Relaxed structures from a DFT study of CF2 adsorbed on fluorinated anatase TiO2(101), with 5.2 terminal F and 5.2 bridging F per nm²

They can include metastable forms and reference structures, such as a clean host or a free molecule. Learned potentials proposed many of the starting structures, and made any amorphous part.

A slab (CF26O84Ti48), relaxed in r2SCAN+rVV10 with the first 42 atoms held:
159
Lattice="11.3252 0 0 0 10.2475 0 0 0 32" pbc="T T F"
F 3.767 3.546 5.002
F 7.538 3.544 5.002
F 11.314 3.545 5
F 1.879 8.669 5.002
F 5.65 8.667 5.001
F 9.429 8.669 5.001
F 3.764 1.224 6.089
F 7.542 1.224 6.09
F 11.317 1.224 6.089
F 1.877 6.347 6.089
F 5.652 6.347 6.089
F 9.429 6.348 6.089
Ti 3.766 3.128 6.697
Ti 7.542 3.128 6.697
Ti 11.317 3.127 6.695
Ti 1.878 8.25 6.697
Ti 5.652 8.25 6.696
Ti 9.428 8.251 6.696
O 1.878 3.411 6.979
O 5.653 3.412 6.982
O 9.428 3.411 6.98
O 3.765 8.535 6.982
O 7.541 8.535 6.98
O 11.316 8.536 6.98
O 3.765 4.921 7.495
O 7.541 4.921 7.494
O 11.316 4.92 7.494
O 1.878 10.044 7.495
O 5.653 10.044 7.493
O 9.428 10.045 7.494
Ti 3.766 0.142 7.724
Ti 7.541 0.141 7.724
Ti 11.317 0.142 7.724
Ti 1.879 5.265 7.725
Ti 5.654 5.265 7.725
Ti 9.43 5.266 7.725
O 3.767 1.957 8.402
O 7.542 1.957 8.403
O 11.316 1.958 8.403
O 1.879 7.081 8.402
O 5.655 7.081 8.403
O 9.43 7.081 8.403
O 1.878 4.925 9.568
O 5.653 4.925 9.566
O 9.429 4.925 9.568
O 3.766 10.048 9.568
O 7.54 10.048 9.568
O 11.316 10.049 9.568
Ti 3.766 1.675 10.265
Ti 7.542 1.675 10.265
Ti 11.316 1.675 10.264
Ti 1.879 6.799 10.265
Ti 5.654 6.805 10.267
Ti 9.429 6.799 10.265
O 1.879 2.018 10.468
O 5.654 2.019 10.467
O 9.429 2.018 10.469
O 3.765 7.144 10.467
O 7.542 7.144 10.468
O 11.317 7.144 10.468
O 3.766 3.509 11.022
O 7.542 3.509 11.023
O 11.316 3.508 11.024
O 1.879 8.633 11.026
O 5.654 8.633 11.028
O 9.429 8.633 11.026
Ti 1.878 3.853 11.222
Ti 5.654 3.859 11.21
Ti 9.429 3.853 11.222
Ti 3.765 8.98 11.223
Ti 7.543 8.98 11.223
Ti 11.316 8.978 11.223
O 3.766 0.588 11.909
O 7.541 0.588 11.909
O 11.317 0.589 11.909
O 1.878 5.711 11.907
O 5.654 5.714 11.901
O 9.43 5.711 11.907
O 1.878 3.553 13.095
O 5.654 3.559 13.085
O 9.43 3.553 13.096
O 3.766 8.678 13.098
O 7.542 8.678 13.098
O 11.316 8.677 13.094
Ti 3.767 0.282 13.779
Ti 7.541 0.282 13.779
Ti 11.316 0.283 13.776
Ti 1.877 5.406 13.774
Ti 5.654 5.422 13.775
Ti 9.43 5.406 13.774
O 1.879 0.632 13.979
O 5.654 0.633 13.977
O 9.429 0.632 13.979
O 3.764 5.761 13.973
O 7.544 5.761 13.973
O 11.316 5.756 13.973
O 3.768 2.123 14.529
O 7.54 2.123 14.529
O 11.316 2.117 14.55
O 1.878 7.244 14.539
O 5.654 7.247 14.54
O 9.43 7.244 14.539
Ti 5.654 2.477 14.715
Ti 1.88 2.455 14.753
Ti 9.428 2.455 14.753
Ti 3.762 7.582 14.75
Ti 7.546 7.582 14.75
Ti 11.316 7.579 14.752
O 1.869 4.342 15.432
O 9.438 4.342 15.432
O 5.654 4.36 15.413
O 3.763 9.469 15.438
O 7.544 9.469 15.438
O 11.316 9.463 15.428
O 1.901 2.182 16.613
O 5.654 2.216 16.586
O 9.406 2.182 16.613
O 3.759 7.303 16.611
O 7.549 7.303 16.611
O 11.316 7.305 16.61
Ti 1.878 4.023 17.262
Ti 9.43 4.023 17.262
Ti 5.654 4.066 17.26
Ti 3.758 9.13 17.27
Ti 7.55 9.13 17.27
Ti 11.316 9.149 17.259
O 3.761 4.374 17.498
O 7.547 4.374 17.498
O 11.316 4.355 17.52
O 1.876 9.482 17.509
O 5.654 9.453 17.5
O 9.432 9.482 17.509
O 11.316 0.753 18.012
O 1.875 5.871 18.044
O 5.654 5.887 18.033
O 9.433 5.871 18.044
O 3.767 0.713 18.094
O 7.541 0.713 18.094
Ti 5.654 1.042 18.183
Ti 1.874 1.024 18.347
Ti 9.434 1.024 18.347
Ti 3.757 6.147 18.343
Ti 7.551 6.147 18.343
Ti 11.317 6.152 18.339
F 1.884 2.925 18.913
F 9.424 2.925 18.913
F 5.654 2.98 18.862
F 3.744 8.041 18.919
F 7.564 8.041 18.919
F 11.317 8.056 18.909
F 1.814 0.583 20.03
F 9.493 0.583 20.03
F 3.773 5.699 20.027
F 7.535 5.699 20.027
F 11.317 5.729 20.031
C 5.654 0.866 20.331
F 5.656 9.769 20.571
F 4.57 1.381 20.93
F 6.738 1.383 20.929

A slab (CF26O84Ti48), relaxed in r2SCAN+rVV10 with the first 42 atoms held:
159
Lattice="11.3252 0 0 0 10.2475 0 0 0 32" pbc="T T F"
F 3.767 3.546 5.002
F 7.538 3.544 5.002
F 11.314 3.545 5
F 1.879 8.669 5.002
F 5.65 8.667 5.001
F 9.429 8.669 5.001
F 3.764 1.224 6.089
F 7.542 1.224 6.09
F 11.317 1.224 6.089
F 1.877 6.347 6.089
F 5.652 6.347 6.089
F 9.429 6.348 6.089
Ti 3.766 3.128 6.697
Ti 7.542 3.128 6.697
Ti 11.317 3.127 6.695
Ti 1.878 8.25 6.697
Ti 5.652 8.25 6.696
Ti 9.428 8.251 6.696
O 1.878 3.411 6.979
O 5.653 3.412 6.982
O 9.428 3.411 6.98
O 3.765 8.535 6.982
O 7.541 8.535 6.98
O 11.316 8.536 6.98
O 3.765 4.921 7.495
O 7.541 4.921 7.494
O 11.316 4.92 7.494
O 1.878 10.044 7.495
O 5.653 10.044 7.493
O 9.428 10.045 7.494
Ti 3.766 0.142 7.724
Ti 7.541 0.141 7.724
Ti 11.317 0.142 7.724
Ti 1.879 5.265 7.725
Ti 5.654 5.265 7.725
Ti 9.43 5.266 7.725
O 3.767 1.957 8.402
O 7.542 1.957 8.403
O 11.316 1.958 8.403
O 1.879 7.081 8.402
O 5.655 7.081 8.403
O 9.43 7.081 8.403
O 1.877 4.925 9.568
O 5.652 4.925 9.569
O 9.428 4.925 9.567
O 3.767 10.049 9.567
O 7.542 10.049 9.567
O 11.317 10.049 9.567
Ti 3.765 1.677 10.264
Ti 7.54 1.676 10.264
Ti 11.314 1.677 10.265
Ti 1.88 6.801 10.265
Ti 5.657 6.797 10.262
Ti 9.429 6.801 10.265
O 1.878 2.021 10.468
O 5.652 2.02 10.469
O 9.428 2.019 10.468
O 3.768 7.142 10.467
O 7.543 7.143 10.469
O 11.318 7.144 10.469
O 3.764 3.508 11.029
O 7.54 3.509 11.025
O 11.315 3.509 11.025
O 1.88 8.632 11.023
O 5.655 8.633 11.024
O 9.431 8.633 11.026
Ti 5.653 3.85 11.233
Ti 1.877 3.856 11.219
Ti 9.426 3.855 11.221
Ti 3.77 8.977 11.219
Ti 7.542 8.98 11.225
Ti 11.318 8.98 11.22
O 3.764 0.588 11.905
O 7.534 0.592 11.907
O 11.314 0.589 11.906
O 1.884 5.713 11.908
O 5.659 5.713 11.908
O 9.434 5.713 11.906
O 1.87 3.556 13.097
O 5.652 3.556 13.102
O 9.422 3.555 13.093
O 3.769 8.677 13.092
O 7.546 8.685 13.095
O 11.323 8.681 13.097
Ti 3.763 0.285 13.771
Ti 7.535 0.291 13.776
Ti 11.311 0.291 13.775
Ti 1.884 5.414 13.776
Ti 5.662 5.408 13.767
Ti 9.431 5.416 13.774
O 1.874 0.636 13.974
O 5.648 0.635 13.983
O 9.424 0.645 13.968
O 3.772 5.759 13.976
O 7.546 5.759 13.98
O 11.323 5.762 13.98
O 3.759 2.122 14.53
O 11.317 2.123 14.543
O 1.884 7.246 14.544
O 5.659 7.249 14.531
O 9.434 7.248 14.539
O 7.535 2.121 14.563
Ti 1.878 2.461 14.738
Ti 9.423 2.465 14.745
Ti 3.776 7.582 14.746
Ti 11.322 7.589 14.744
Ti 5.642 2.446 14.787
Ti 7.545 7.59 14.758
O 1.908 4.343 15.432
O 5.661 4.35 15.439
O 9.447 4.352 15.42
O 3.751 9.469 15.424
O 7.533 9.477 15.425
O 11.297 9.479 15.431
O 1.893 2.182 16.614
O 5.598 2.196 16.635
O 9.442 2.205 16.61
O 3.789 7.311 16.61
O 7.534 7.329 16.607
O 11.322 7.328 16.612
Ti 5.686 4.005 17.244
Ti 9.445 4.048 17.254
Ti 1.902 4.052 17.267
Ti 3.78 9.159 17.254
Ti 7.489 9.205 17.266
Ti 11.283 9.167 17.263
O 0.007 4.38 17.497
O 7.564 4.406 17.463
O 1.86 9.517 17.495
O 5.627 9.497 17.508
O 9.406 9.517 17.509
O 3.8 4.33 17.573
O 7.508 0.793 17.995
O 1.905 5.879 18.006
O 5.666 5.882 18.047
O 9.45 5.893 18.033
O 3.773 0.738 18.06
O 11.294 0.763 18.065
Ti 1.804 1.042 18.263
Ti 9.34 1.053 18.315
Ti 0.008 6.167 18.31
Ti 3.804 6.158 18.325
Ti 7.555 6.183 18.303
Ti 5.557 1.016 18.588
F 5.939 2.911 18.937
F 1.836 2.963 18.895
F 9.407 2.966 18.902
F 3.737 8.067 18.908
F 7.551 8.08 18.894
F 11.311 8.074 18.907
F 6.059 0.017 19.962
F 9.358 0.649 20.02
F 1.966 0.711 20.005
F 0.041 5.747 20.009
F 7.559 5.747 20.002
F 3.768 5.753 20.032
C 4.335 1.737 20.504
F 3.852 2.898 20.727
F 4.228 1.036 21.56

A slab (CF26O84Ti48), relaxed in r2SCAN+rVV10 with the first 42 atoms held:
159
Lattice="11.3252 0 0 0 10.2475 0 0 0 32" pbc="T T F"
F 3.767 3.546 5.002
F 7.538 3.544 5.002
F 11.314 3.545 5
F 1.879 8.669 5.002
F 5.65 8.667 5.001
F 9.429 8.669 5.001
F 3.764 1.224 6.089
F 7.542 1.224 6.09
F 11.317 1.224 6.089
F 1.877 6.347 6.089
F 5.652 6.347 6.089
F 9.429 6.348 6.089
Ti 3.766 3.128 6.697
Ti 7.542 3.128 6.697
Ti 11.317 3.127 6.695
Ti 1.878 8.25 6.697
Ti 5.652 8.25 6.696
Ti 9.428 8.251 6.696
O 1.878 3.411 6.979
O 5.653 3.412 6.982
O 9.428 3.411 6.98
O 3.765 8.535 6.982
O 7.541 8.535 6.98
O 11.316 8.536 6.98
O 3.765 4.921 7.495
O 7.541 4.921 7.494
O 11.316 4.92 7.494
O 1.878 10.044 7.495
O 5.653 10.044 7.493
O 9.428 10.045 7.494
Ti 3.766 0.142 7.724
Ti 7.541 0.141 7.724
Ti 11.317 0.142 7.724
Ti 1.879 5.265 7.725
Ti 5.654 5.265 7.725
Ti 9.43 5.266 7.725
O 3.767 1.957 8.402
O 7.542 1.957 8.403
O 11.316 1.958 8.403
O 1.879 7.081 8.402
O 5.655 7.081 8.403
O 9.43 7.081 8.403
O 1.878 4.925 9.568
O 5.653 4.924 9.568
O 9.428 4.925 9.568
O 3.767 10.049 9.567
O 7.54 10.049 9.567
O 11.316 10.049 9.566
Ti 3.766 1.676 10.264
Ti 7.541 1.676 10.264
Ti 11.316 1.677 10.264
Ti 1.879 6.8 10.265
Ti 5.654 6.799 10.265
Ti 9.429 6.8 10.265
O 1.879 2.02 10.468
O 5.654 2.02 10.467
O 9.429 2.02 10.469
O 3.767 7.142 10.468
O 7.541 7.142 10.469
O 11.317 7.142 10.468
O 3.766 3.509 11.026
O 7.541 3.509 11.026
O 11.316 3.509 11.026
O 1.879 8.633 11.023
O 5.654 8.632 11.025
O 9.429 8.633 11.023
Ti 1.879 3.855 11.222
Ti 5.654 3.854 11.223
Ti 9.429 3.855 11.222
Ti 3.767 8.978 11.222
Ti 7.541 8.978 11.222
Ti 11.316 8.979 11.219
O 3.767 0.59 11.906
O 7.54 0.589 11.907
O 11.317 0.589 11.905
O 1.88 5.713 11.907
O 5.654 5.71 11.908
O 9.428 5.713 11.907
O 1.879 3.556 13.095
O 5.654 3.553 13.098
O 9.429 3.556 13.096
O 3.765 8.68 13.094
O 7.543 8.68 13.094
O 11.316 8.678 13.091
Ti 3.766 0.287 13.773
Ti 7.541 0.286 13.773
Ti 11.316 0.289 13.773
Ti 1.879 5.411 13.775
Ti 5.654 5.407 13.775
Ti 9.428 5.411 13.776
O 1.88 0.636 13.975
O 5.654 0.636 13.977
O 9.428 0.636 13.975
O 3.767 5.755 13.978
O 7.541 5.755 13.979
O 11.316 5.76 13.976
O 3.767 2.122 14.541
O 7.541 2.122 14.541
O 11.316 2.121 14.539
O 1.881 7.245 14.541
O 5.654 7.246 14.524
O 9.427 7.245 14.541
Ti 1.88 2.46 14.749
Ti 9.428 2.46 14.75
Ti 3.769 7.581 14.75
Ti 7.538 7.581 14.75
Ti 11.316 7.585 14.743
Ti 5.654 2.459 14.752
O 1.879 4.348 15.43
O 5.654 4.346 15.437
O 9.429 4.348 15.43
O 3.771 9.469 15.43
O 7.537 9.47 15.43
O 11.316 9.472 15.421
O 1.881 2.193 16.61
O 5.654 2.188 16.616
O 9.427 2.193 16.61
O 3.791 7.311 16.608
O 7.517 7.311 16.608
O 11.316 7.321 16.606
Ti 1.88 4.04 17.262
Ti 5.653 4.03 17.268
Ti 9.427 4.041 17.263
Ti 3.763 9.154 17.259
Ti 7.544 9.154 17.259
Ti 11.316 9.164 17.254
O 3.769 4.37 17.519
O 7.539 4.37 17.519
O 11.316 4.367 17.514
O 1.874 9.51 17.483
O 5.654 9.464 17.544
O 9.433 9.509 17.484
O 3.772 0.751 18.029
O 7.535 0.751 18.029
O 11.316 0.761 18.041
O 1.879 5.881 18.02
O 9.429 5.881 18.02
O 5.654 5.876 18.058
Ti 1.879 1.039 18.32
Ti 5.654 1.026 18.33
Ti 9.429 1.039 18.32
Ti 3.769 6.162 18.342
Ti 7.539 6.162 18.343
Ti 11.316 6.164 18.317
F 1.882 2.941 18.908
F 5.654 2.928 18.916
F 9.426 2.942 18.908
F 3.642 8.062 18.897
F 7.665 8.062 18.898
F 11.317 8.073 18.899
F 1.895 0.606 20.013
F 5.653 0.593 20.031
F 9.414 0.607 20.013
F 3.73 5.719 20.031
F 7.577 5.718 20.031
F 11.317 5.751 20.014
C 5.652 8.02 21
F 4.617 8.335 21.72
F 6.683 8.335 21.726
